Relaxed structures from a DFT study of Ge on Si's site next to N on Si's site in Si (Fd-3m)

They can include metastable forms and reference structures, such as a clean host or a free molecule. Learned potentials proposed many of the starting structures, and made any amorphous part.

A periodic cell (GeNSi254, charge +1), relaxed in DD-r2SCAN (8.5% exact exchange):
256
Lattice="-10.8755 10.8755 10.8755 10.8755 -10.8755 10.8755 10.8755 10.8755 -10.8755" pbc="T T T"
Si 10.873 8.156 -8.156
Si 9.519 6.798 -6.792
Si 6.807 9.516 -6.786
Si 9.51 12.238 -6.799
Si 5.439 5.438 -5.438
Si 10.881 5.446 -5.427
Si 8.174 8.158 -5.419
Si 5.436 10.876 -5.438
Si 9.52 4.086 -4.073
Si 6.801 6.798 -4.073
Si 12.243 6.809 -4.065
Si 6.793 12.238 -4.082
Si 14.955 4.117 -4.042
Si 9.544 9.52 -4.049
Si 5.438 2.725 -2.716
Si 10.881 2.732 -2.712
Si 8.166 5.446 -2.712
Si 13.598 5.5 -2.659
Si 5.436 8.156 -2.72
Si 10.922 8.163 -2.671
Si 8.153 10.877 -2.72
Si 5.435 13.608 -2.732
Si 4.079 1.361 -1.359
Si 9.52 1.368 -1.358
Si 14.954 1.36 -1.361
Si 6.802 4.087 -1.358
Si 17.675 4.072 -1.372
Si 4.076 6.784 -1.373
Si 6.794 9.517 -1.36
Si 4.075 12.243 -1.367
Si 4.073 17.672 -1.357
Si 12.244 4.095 -1.349
Si 9.528 6.808 -1.35
Si 5.442 0.008 0.002
Si 10.873 0.001 -0.001
Si 2.717 2.72 -0.001
Si 8.178 2.744 0.002
Si 13.594 2.72 0.002
Si 19.03 2.718 -0.005
Si 5.437 5.44 -0.001
Si 16.309 5.427 -0.015
Si 10.934 5.499 0.006
Si 2.719 8.152 -0.007
Si 8.155 8.16 0.002
Si -0.002 10.874 0.002
Si 5.435 10.879 -0.003
Si 2.716 13.595 -0.001
Si 2.71 19.027 0.002
Si 4.077 -1.36 1.359
Si 9.514 -1.358 1.36
Si 14.953 -1.359 1.36
Si 20.39 -1.359 1.359
Si 1.35 1.368 1.358
Si 6.809 1.374 1.359
Si 12.232 1.36 1.361
Si 17.671 1.358 1.356
Si 4.077 4.079 1.358
Si 9.55 4.116 1.362
Si 14.953 4.08 1.36
Si 1.359 6.797 1.356
Si 6.795 6.798 1.361
Si 12.316 6.889 1.381
Si -1.362 9.516 1.36
Si 4.076 9.516 1.36
Si 9.518 9.519 1.357
Si 1.358 12.236 1.361
Si 6.794 12.235 1.359
Si 4.076 14.954 1.36
Si 1.343 17.66 1.359
Si 10.873 -2.718 2.72
Si 16.317 -2.717 2.724
Si 2.714 0.004 2.717
Si 8.153 0.001 2.719
Si 13.586 -0.002 2.724
Si 19.03 0 2.718
Si -0.015 2.733 2.718
Si 5.437 2.72 2.719
Si 10.868 2.717 2.721
Si 16.308 2.716 2.716
Si 2.718 5.439 2.718
Si 8.155 5.438 2.721
Si 13.577 5.426 2.716
Si 0.001 8.16 2.716
Si 5.434 8.152 2.724
Si 10.868 8.154 2.722
Si -2.709 10.892 2.716
Si 2.719 10.883 2.724
Si 8.155 10.873 2.716
Si 0.002 13.6 2.721
Si 5.436 13.596 2.72
Si -2.72 16.314 2.721
Si 2.717 16.315 2.719
Si 4.079 -4.077 4.078
Si 14.954 -4.077 4.078
Si 1.358 -1.358 4.077
Si 6.795 -1.361 4.078
Si 12.219 -1.358 4.091
Si 4.076 1.36 4.077
Si 9.507 1.358 4.084
Si 14.949 1.358 4.079
Si 1.355 4.083 4.076
Si 6.795 4.074 4.084
Si 12.221 4.072 4.083
Si 17.664 4.081 4.071
Si -1.364 6.805 4.071
Si 4.077 6.787 4.089
Si 9.51 6.793 4.082
Si 14.892 6.814 4.062
Si 1.36 9.52 4.079
Si 6.795 9.515 4.078
Si -1.354 12.248 4.082
Si 4.076 12.249 4.092
Si -4.076 14.958 4.082
Si 1.36 14.963 4.084
Si 5.438 -5.437 5.438
Si 2.72 -2.715 5.438
Si 8.155 -2.721 5.438
Si 13.592 -2.719 5.436
Si -0.003 0.002 5.436
Si 5.433 -0.002 5.438
Si -2.724 2.724 5.434
Si 2.716 2.72 5.436
Si 8.147 2.712 5.448
Si 13.587 2.718 5.437
Si -0.006 5.442 5.435
Si 10.866 5.434 5.442
Si -2.75 8.151 5.409
Si 2.718 8.158 5.437
Si 8.155 8.155 5.438
Si 13.577 8.159 5.449
Si -5.442 10.891 5.449
Si -0.001 10.881 5.437
Si 5.436 10.877 5.436
Si -2.716 13.602 5.442
Si 10.849 -0.002 5.461
Si 5.435 5.419 5.457
Si 2.719 13.62 5.461
Si 6.799 -4.082 6.793
Si 12.235 -4.084 6.789
Si 4.075 -1.357 6.8
Si 9.476 -1.362 6.833
Si 14.951 -1.359 6.797
Si 1.35 1.367 6.79
Si 6.784 1.35 6.811
Si 12.224 1.359 6.803
Si 4.073 4.049 6.827
Si -1.366 4.084 6.792
Si 9.507 4.073 6.803
Si 14.945 4.098 6.778
Si -4.087 6.805 6.795
Si 1.355 6.8 6.793
Si 6.795 6.792 6.802
Si 12.22 6.793 6.804
Si -6.798 9.516 6.796
Si -1.381 9.524 6.778
Si 4.077 9.517 6.797
Si 9.55 9.514 6.759
Si -4.076 12.248 6.804
Si 1.359 12.244 6.802
Si 6.802 12.234 6.789
Si 13.594 -5.46 8.132
Si 8.159 -5.442 8.149
Si 2.708 0.009 8.148
Si -0.015 8.158 8.143
Si 8.177 10.874 8.132
Si 5.439 -2.721 8.151
Si 10.877 -2.72 8.151
Si 8.093 -0.005 8.217
Si 13.592 0.001 8.156
Si -0.007 2.725 8.151
Si 5.43 2.671 8.205
Si 10.861 2.712 8.164
Si -2.724 5.442 8.152
Si 2.716 5.44 8.156
Si 8.148 5.428 8.163
Si 13.587 5.438 8.158
Si -5.443 8.16 8.16
Si 5.437 8.157 8.156
Si 10.869 8.156 8.159
Si -8.156 10.874 8.156
Si -2.721 10.881 8.158
Si 2.717 10.877 8.156
Si 5.438 13.592 8.151
Si 12.234 -6.802 9.507
Si 9.521 -4.082 9.503
Si 12.233 -1.361 9.515
Si 9.497 1.349 9.527
Si -1.369 1.367 9.509
Si -4.082 4.083 9.513
Si 1.351 4.086 9.509
Si 6.785 4.065 9.525
Si 12.225 4.073 9.517
Si -1.365 6.8 9.513
Si 4.076 6.799 9.516
Si 9.507 6.792 9.518
Si -4.079 9.52 9.518
Si 1.35 9.518 9.508
Si 6.809 9.517 9.502
Si 12.232 9.515 9.516
Si 4.099 -3.986 9.598
Si 6.704 -1.381 9.599
Si 1.421 -1.329 9.578
Si 4.047 1.297 9.579
Si 10.873 -10.874 10.874
Si 10.875 -5.437 10.87
Si 8.167 -2.716 10.86
Si -0.01 0.009 10.866
Si -2.722 2.72 10.874
Si 2.709 2.728 10.866
Si 8.093 2.659 10.881
Si -5.44 5.438 10.876
Si -0.002 5.44 10.874
Si 5.433 5.438 10.878
Si 10.849 5.416 10.877
Si -2.721 8.157 10.876
Si 2.714 8.159 10.872
Si 8.153 8.157 10.875
Si 5.441 10.874 10.868
Si 2.906 -2.486 11.064
Si 5.203 -0.189 11.064
Si 9.495 -6.777 12.227
Si 6.779 -4.06 12.175
N 4.003 -1.285 12.161
Si 1.42 1.298 12.204
Si -1.332 4.049 12.231
Si 9.477 4.043 12.238
Si 4.075 4.076 12.233
Si -4.069 6.787 12.235
Si 1.358 6.799 12.234
Si 6.795 6.798 12.237
Si 6.703 1.277 12.257
Si 2.905 -0.188 13.362
Ge 5.338 -2.622 13.498
Si 8.126 -5.408 13.601
Si 0.046 2.671 13.589
Si 5.439 2.724 13.597
Si -2.702 5.419 13.593
Si 2.72 5.438 13.591
Si -5.434 8.152 13.593
Si 1.44 -1.381 14.863
Si 6.779 -1.298 14.936
Si 4.099 1.278 14.863
Si -1.347 1.35 14.943
Si 1.367 4.065 14.943
Si -4.074 4.074 14.953
Si -1.356 6.792 14.953
Si 5.442 -5.409 16.285
Si 0.058 -0.005 16.252
Si -2.71 2.713 16.306
Si 2.723 2.66 16.252
Si 0.005 5.428 16.306
Si 4.08 4.043 17.635
Si 1.368 1.35 17.656
Si -1.355 4.073 17.665
Si 0.005 2.713 19.019
Si -1.356 1.358 20.383

A periodic cell (GeNSi254, net moment 1 μB), relaxed in DD-r2SCAN (8.5% exact exchange):
256
Lattice="-10.8755 10.8755 10.8755 10.8755 -10.8755 10.8755 10.8755 10.8755 -10.8755" pbc="T T T"
Si 8.158 10.873 -8.154
Si 9.519 6.794 -6.792
Si 14.949 6.798 -6.8
Si 6.813 9.513 -6.781
Si 5.444 5.436 -5.436
Si 10.88 5.445 -5.426
Si 8.186 8.159 -5.409
Si 5.441 10.876 -5.438
Si 4.081 4.096 -4.061
Si 9.519 4.081 -4.075
Si 14.955 4.086 -4.07
Si 6.808 6.797 -4.073
Si 12.244 6.805 -4.062
Si 4.081 9.517 -4.078
Si 6.799 12.239 -4.082
Si 9.563 9.515 -4.032
Si 5.444 2.72 -2.72
Si 10.88 2.73 -2.711
Si 2.719 5.45 -2.706
Si 8.174 5.447 -2.709
Si 13.602 5.453 -2.703
Si 5.442 8.157 -2.718
Si 2.72 10.878 -2.721
Si 8.161 10.879 -2.718
Si 5.434 13.622 -2.749
Si 10.955 8.171 -2.64
Si 4.083 1.359 -1.361
Si 9.519 1.364 -1.362
Si 14.949 1.356 -1.358
Si 1.365 4.077 -1.355
Si 6.808 4.083 -1.359
Si 12.244 4.094 -1.351
Si 17.686 4.056 -1.373
Si 4.082 6.805 -1.35
Si 1.361 9.519 -1.358
Si 6.802 9.518 -1.359
Si 4.08 12.251 -1.376
Si 4.075 17.673 -1.365
Si 9.541 6.81 -1.346
Si 5.446 0.006 0
Si 16.306 -0.002 0.006
Si 2.723 2.716 0.001
Si 8.187 2.747 0.003
Si 13.596 2.721 0.002
Si 19.035 2.71 0.003
Si 0.008 5.433 0.002
Si 5.442 5.438 0.001
Si 10.955 5.516 0.015
Si 2.72 8.163 0.007
Si 8.164 8.162 0.006
Si -0.003 10.873 0.002
Si 5.437 10.882 -0.009
Si 2.717 13.594 -0.004
Si 2.711 19.023 0
Si 0.001 21.745 0.001
Si 4.073 -1.355 1.356
Si 14.948 -1.363 1.364
Si 1.355 1.362 1.36
Si 6.813 1.375 1.357
Si 12.234 1.36 1.36
Si 17.67 1.356 1.363
Si 4.081 4.078 1.361
Si 9.563 4.124 1.359
Si 14.96 4.083 1.353
Si 1.361 6.798 1.363
Si 6.802 6.797 1.362
Si 12.366 6.909 1.37
Si 4.081 9.52 1.364
Si 9.526 9.52 1.364
Si 1.358 12.235 1.36
Si 6.797 12.235 1.354
Si 4.076 14.954 1.356
Si 1.342 17.655 1.357
Si -1.36 20.387 1.361
Si 5.431 -2.713 2.717
Si 16.321 -2.719 2.726
Si 2.715 0.003 2.719
Si 8.158 0.003 2.717
Si 13.59 0 2.722
Si -0.006 2.724 2.72
Si 5.44 2.718 2.72
Si 10.876 2.723 2.72
Si 16.31 2.721 2.717
Si 2.72 5.435 2.722
Si 8.161 5.438 2.723
Si 13.595 5.438 2.718
Si 5.437 8.147 2.726
Si -0.004 8.158 2.717
Si 10.889 8.162 2.722
Si 2.718 10.878 2.722
Si 8.155 10.874 2.718
Si -0.005 13.593 2.72
Si 5.436 13.592 2.714
Si -2.72 16.307 2.723
Si 2.715 16.311 2.717
Si -0.001 19.028 2.721
Si 14.958 -4.08 4.079
Si 1.359 -1.36 4.079
Si 6.795 -1.356 4.076
Si 12.231 -1.36 4.082
Si -1.363 1.362 4.081
Si 4.077 1.359 4.079
Si 9.512 1.362 4.082
Si 14.953 1.36 4.079
Si 1.355 4.081 4.081
Si 6.799 4.074 4.083
Si 12.235 4.079 4.078
Si -1.376 6.805 4.069
Si 4.08 6.78 4.095
Si 9.523 6.795 4.074
Si 1.358 9.516 4.079
Si 6.798 9.51 4.079
Si 12.186 9.512 4.126
Si -1.362 12.234 4.078
Si 4.077 12.238 4.082
Si 9.503 12.239 4.083
Si 1.356 14.957 4.082
Si 6.792 14.952 4.072
Si 10.873 -5.43 5.439
Si 2.72 -2.717 5.44
Si 8.16 -2.717 5.43
Si 13.599 -2.718 5.436
Si 0.001 0.001 5.442
Si 5.435 -0.003 5.44
Si 10.869 0.001 5.443
Si -2.727 2.73 5.432
Si 2.717 2.717 5.442
Si 8.148 2.713 5.449
Si 13.592 2.723 5.436
Si -0.012 5.445 5.432
Si 10.874 5.434 5.439
Si 8.157 8.15 5.439
Si -2.798 8.171 5.358
Si 2.717 8.153 5.438
Si -0.005 10.876 5.436
Si 5.436 10.87 5.436
Si -2.716 13.595 5.439
Si 2.717 13.599 5.443
Si 8.147 13.596 5.439
Si 5.435 16.309 5.43
Si 5.434 5.407 5.466
Si 10.846 10.89 5.466
Si 14.953 4.124 6.749
Si -1.406 9.515 6.75
Si 6.81 -4.092 6.776
Si 12.24 -4.075 6.796
Si 4.084 -1.366 6.802
Si 9.507 -1.362 6.805
Si 6.788 1.349 6.813
Si 1.359 1.358 6.799
Si 12.231 1.362 6.801
Si 4.078 4.03 6.843
Si -1.363 4.081 6.793
Si 9.512 4.074 6.8
Si -4.093 6.81 6.772
Si 1.354 6.794 6.793
Si 6.796 6.785 6.803
Si 12.238 6.796 6.789
Si 4.076 9.512 6.797
Si 9.498 9.513 6.815
Si -4.078 12.231 6.789
Si 1.356 12.238 6.8
Si 6.792 12.229 6.796
Si 8.163 -5.446 8.149
Si 5.459 -2.742 8.135
Si -2.729 5.447 8.138
Si -5.444 8.162 8.148
Si -0.029 8.159 8.126
Si 10.873 -8.155 8.165
Si 10.883 -2.717 8.153
Si 2.72 -0.002 8.157
Si 8.14 -0.009 8.172
Si 5.422 2.638 8.235
Si -0.002 2.72 8.153
Si 10.863 2.713 8.164
Si 2.714 5.432 8.157
Si 8.146 5.419 8.166
Si 13.59 5.438 8.151
Si 10.873 8.15 8.155
Si 5.436 8.151 8.158
Si -8.156 10.874 8.157
Si -2.72 10.879 8.151
Si 2.715 10.873 8.155
Si 8.143 10.874 8.169
Si 5.435 13.586 8.153
Si 4.112 -4.071 9.524
Si 9.537 -4.092 9.502
Si 6.789 -1.394 9.524
Si 9.499 1.349 9.525
Si -1.352 1.355 9.515
Si -4.079 4.083 9.505
Si 1.363 4.07 9.515
Si 6.783 4.052 9.53
Si 12.229 4.074 9.513
Si -1.365 6.797 9.505
Si 4.075 6.791 9.517
Si 9.51 6.785 9.516
Si -4.079 9.518 9.51
Si 1.342 9.513 9.499
Si 6.787 9.511 9.525
Si 12.234 9.51 9.515
Si 9.516 12.228 9.52
Si 1.49 -1.349 9.628
Si 4.067 1.227 9.628
Si 5.459 -5.46 10.853
Si 8.178 -2.742 10.853
Si 0.014 0.002 10.881
Si 8.077 2.638 10.89
Si -2.718 2.72 10.869
Si 2.715 2.704 10.881
Si -5.44 5.438 10.87
Si -0.002 5.436 10.869
Si 5.431 5.429 10.881
Si 10.846 5.407 10.878
Si -2.721 8.157 10.87
Si 2.711 8.156 10.867
Si 8.155 8.151 10.877
Si -0.001 10.877 10.872
Si 3.057 -2.576 11.019
Si 5.294 -0.34 11.019
N 4.417 -1.699 11.896
Si 9.507 -6.79 12.233
Si 6.789 -4.071 12.2
Si 9.51 -1.366 12.228
Si 6.684 1.227 12.246
Si 1.311 1.407 12.232
Si 9.469 4.03 12.235
Si -1.378 4.096 12.232
Si 4.073 4.067 12.239
Si -4.088 6.806 12.231
Si 1.358 6.796 12.23
Si 6.796 6.791 12.237
Si -1.36 9.517 12.231
Si 5.294 -2.576 13.255
Si 8.14 -5.423 13.586
Si 8.155 -0.002 13.593
Si -0.029 2.747 13.609
Si 5.431 2.704 13.597
Si -2.732 5.45 13.593
Si 2.719 5.438 13.593
Si 0.001 8.157 13.589
Ge 2.633 0.084 13.679
Si 4.067 -3.967 14.822
Si 6.684 -1.349 14.822
Si 6.788 -6.782 14.944
Si 6.798 4.07 14.95
Si -1.359 6.801 14.948
Si 4.08 1.407 15.002
Si 1.354 4.09 14.958
Si 5.422 -5.359 16.233
Si 2.715 -2.714 16.298
Si 5.431 0.002 16.299
Si 2.703 2.747 16.342
Si 4.073 -1.356 17.662
Si 1.354 1.363 17.685
Si -1.356 4.073 17.668

A periodic cell (GeNSi254, charge -1), relaxed in DD-r2SCAN (8.5% exact exchange):
256
Lattice="-10.8755 10.8755 10.8755 10.8755 -10.8755 10.8755 10.8755 10.8755 -10.8755" pbc="T T T"
Si 8.159 10.873 -8.153
Si 14.949 6.799 -6.8
Si 6.814 9.512 -6.78
Si 10.88 5.446 -5.426
Si 8.188 8.159 -5.407
Si 5.443 10.878 -5.436
Si 4.074 4.096 -4.061
Si 9.517 4.08 -4.077
Si 14.956 4.078 -4.078
Si 6.807 6.795 -4.074
Si 12.243 6.806 -4.06
Si 4.083 9.516 -4.078
Si 6.803 12.239 -4.079
Si 9.566 9.514 -4.028
Si 5.435 13.625 -2.751
Si 10.88 2.731 -2.711
Si 8.176 5.449 -2.708
Si 13.605 5.442 -2.714
Si 2.724 5.452 -2.704
Si 5.445 8.158 -2.717
Si 2.721 10.879 -2.721
Si 8.168 10.881 -2.712
Si 10.962 8.177 -2.631
Si 14.949 1.356 -1.358
Si 1.367 4.077 -1.356
Si 6.807 4.083 -1.362
Si 12.243 4.096 -1.351
Si 17.688 4.052 -1.375
Si 1.362 9.521 -1.358
Si 6.806 9.518 -1.357
Si 4.082 12.252 -1.377
Si 4.082 6.808 -1.348
Si 9.544 6.813 -1.344
Si 5.446 0.007 -0.003
Si 16.305 -0.002 0.008
Si 2.726 2.715 -0.001
Si 8.188 2.75 0.002
Si 13.596 2.723 0.002
Si 19.038 2.707 0.002
Si 0.012 5.431 0.002
Si 5.445 5.44 0.001
Si 10.962 5.525 0.02
Si 2.721 8.165 0.008
Si 8.171 8.167 0.01
Si 5.44 10.883 -0.009
Si 2.716 13.595 -0.006
Si 2.711 19.023 -0.003
Si 0.003 21.744 -0.001
Si 4.073 -1.355 1.355
Si 14.949 -1.364 1.364
Si 1.359 1.36 1.358
Si 6.814 1.377 1.355
Si 12.234 1.361 1.359
Si 17.671 1.356 1.364
Si 4.083 4.078 1.36
Si 9.566 4.128 1.357
Si 14.961 4.086 1.352
Si 1.362 6.799 1.364
Si 6.806 6.799 1.361
Si 12.374 6.925 1.371
Si 4.083 9.521 1.364
Si 9.541 9.522 1.365
Si 1.357 12.236 1.359
Si 6.803 12.234 1.354
Si 4.078 14.954 1.355
Si 1.342 17.655 1.355
Si -1.36 20.387 1.36
Si 5.429 -2.711 2.717
Si 16.322 -2.722 2.726
Si 2.717 0.002 2.72
Si 8.159 0.004 2.716
Si 13.592 0.001 2.721
Si 0 2.719 2.721
Si 5.443 2.72 2.721
Si 10.878 2.727 2.72
Si 16.311 2.723 2.717
Si 2.721 5.435 2.722
Si 8.168 5.445 2.725
Si 13.598 5.446 2.715
Si 5.44 8.148 2.726
Si -0.005 8.158 2.717
Si 10.914 8.188 2.74
Si 2.718 10.877 2.721
Si 8.164 10.875 2.718
Si -0.008 13.592 2.72
Si 5.438 13.59 2.712
Si -2.726 16.301 2.725
Si 2.715 16.311 2.716
Si -0.002 19.026 2.721
Si 1.358 -1.36 4.08
Si 6.795 -1.355 4.075
Si 12.234 -1.361 4.079
Si -1.362 1.362 4.083
Si 4.079 1.36 4.08
Si 9.513 1.364 4.081
Si 14.954 1.361 4.079
Si 1.357 4.081 4.083
Si 6.803 4.078 4.082
Si 12.237 4.086 4.076
Si -1.378 6.806 4.07
Si 4.082 6.78 4.096
Si 9.535 6.809 4.069
Si 1.357 9.515 4.079
Si 6.803 9.511 4.077
Si -1.367 12.232 4.076
Si 4.079 12.235 4.079
Si 1.355 14.956 4.081
Si 6.793 14.952 4.071
Si -1.359 17.666 4.082
Si 10.875 -5.429 5.438
Si 2.721 -2.717 5.442
Si 8.163 -2.717 5.426
Si 13.601 -2.72 5.434
Si 0.002 0.001 5.446
Si 5.436 -0.002 5.442
Si 10.875 0.002 5.438
Si -2.727 2.731 5.433
Si 2.717 2.716 5.446
Si 8.148 2.714 5.45
Si 13.593 2.727 5.435
Si -0.012 5.446 5.433
Si 10.875 5.44 5.438
Si -2.807 8.177 5.351
Si 2.716 8.151 5.439
Si 8.162 8.151 5.44
Si -0.008 10.877 5.435
Si 5.438 10.868 5.434
Si -2.722 13.594 5.438
Si 2.717 13.594 5.438
Si 8.148 13.595 5.438
Si -5.432 16.307 5.44
Si 5.435 16.307 5.426
Si 5.435 5.406 5.469
Si 10.85 10.884 5.463
Si 14.956 4.128 6.747
Si -1.41 9.514 6.747
Si 6.812 -4.094 6.771
Si 12.242 -4.075 6.796
Si 4.086 -1.367 6.805
Si 9.516 -1.362 6.797
Si 1.362 1.357 6.805
Si 6.788 1.351 6.815
Si 12.232 1.364 6.8
Si 4.08 4.028 6.847
Si -1.361 4.08 6.796
Si 9.514 4.077 6.799
Si -4.094 6.812 6.769
Si 1.355 6.791 6.797
Si 6.799 6.787 6.802
Si 12.244 6.809 6.778
Si 4.077 9.511 6.797
Si 9.498 9.52 6.815
Si -4.09 12.226 6.778
Si 1.355 12.237 6.8
Si 6.793 12.227 6.796
Si 8.165 -5.446 8.148
Si 5.465 -2.746 8.131
Si -2.73 5.449 8.136
Si 13.588 5.445 8.145
Si -5.448 8.167 8.141
Si -0.031 8.159 8.125
Si -2.726 10.881 8.145
Si 10.875 -8.156 8.165
Si 10.887 -2.717 8.15
Si 2.722 -0.004 8.165
Si 8.152 -0.011 8.161
Si 5.417 2.632 8.244
Si -0.001 2.719 8.159
Si 10.863 2.714 8.165
Si 2.713 5.426 8.164
Si 8.145 5.418 8.168
Si 5.436 8.149 8.159
Si 10.873 8.151 8.151
Si 2.715 10.873 8.154
Si 8.142 10.87 8.171
Si -5.432 13.597 8.151
Si 5.435 13.582 8.15
Si 4.115 -4.087 9.508
Si 9.542 -4.094 9.501
Si 6.805 -1.396 9.508
Si -1.34 1.35 9.527
Si 9.498 1.351 9.525
Si -4.076 4.083 9.506
Si 1.368 4.059 9.527
Si 6.781 4.05 9.531
Si 12.231 4.078 9.51
Si -6.799 6.799 9.507
Si -1.364 6.795 9.506
Si 4.076 6.788 9.518
Si 9.511 6.787 9.514
Si -4.081 9.518 9.507
Si 1.342 9.512 9.499
Si 6.786 9.512 9.527
Si 12.236 9.511 9.51
Si -6.792 12.234 9.51
Si -1.359 12.239 9.51
Si 9.517 12.227 9.519
Si 1.499 -1.348 9.644
Si 4.067 1.22 9.644
Si 5.465 -5.463 10.848
Si 8.182 -2.746 10.848
Si 0.039 0.021 10.907
Si 10.871 -0.002 10.877
Si 8.069 2.632 10.896
Si -2.713 2.721 10.87
Si 2.697 2.68 10.907
Si -5.44 5.44 10.868
Si -0.003 5.432 10.87
Si 5.427 5.422 10.886
Si 10.844 5.406 10.878
Si 8.154 8.149 10.877
Si -2.722 8.158 10.868
Si 2.711 8.154 10.867
Si -0.002 10.878 10.87
Si 3.082 -2.594 11.001
Si 5.312 -0.363 11.001
N 4.542 -1.824 11.771
Si 9.516 -6.797 12.233
Si 6.805 -4.086 12.198
Si 9.508 -1.367 12.227
Si 6.669 1.22 12.246
Si 9.466 4.028 12.233
Si -1.377 4.096 12.239
Si 4.072 4.053 12.241
Si -4.09 6.808 12.231
Si 1.36 6.791 12.23
Si 6.795 6.788 12.236
Si -1.36 9.516 12.23
Si 1.344 1.374 12.311
Si 5.312 -2.594 13.231
Ge 2.794 -0.076 13.519
Si 8.152 -5.433 13.583
Si 8.148 -0.004 13.591
Si -0.026 2.744 13.603
Si 5.406 2.68 13.616
Si 2.719 5.429 13.594
Si -2.734 5.452 13.589
Si 0.004 8.156 13.587
Si 4.067 -3.95 14.814
Si 6.669 -1.348 14.814
Si 6.788 -6.779 14.945
Si 6.785 4.059 14.945
Si -1.358 6.8 14.946
Si 1.344 -1.284 14.968
Si -1.367 1.368 14.962
Si 4.002 1.374 14.968
Si 1.351 4.086 14.962
Si 4.083 6.791 14.953
Si 5.417 -5.35 16.226
Si 2.697 -2.687 16.274
Si 5.406 0.021 16.274
Si 2.71 2.744 16.339
Si 4.072 -1.354 17.648
Si 1.351 1.368 17.68
Si -1.355 4.074 17.668
Si 2.719 -0.001 19.024
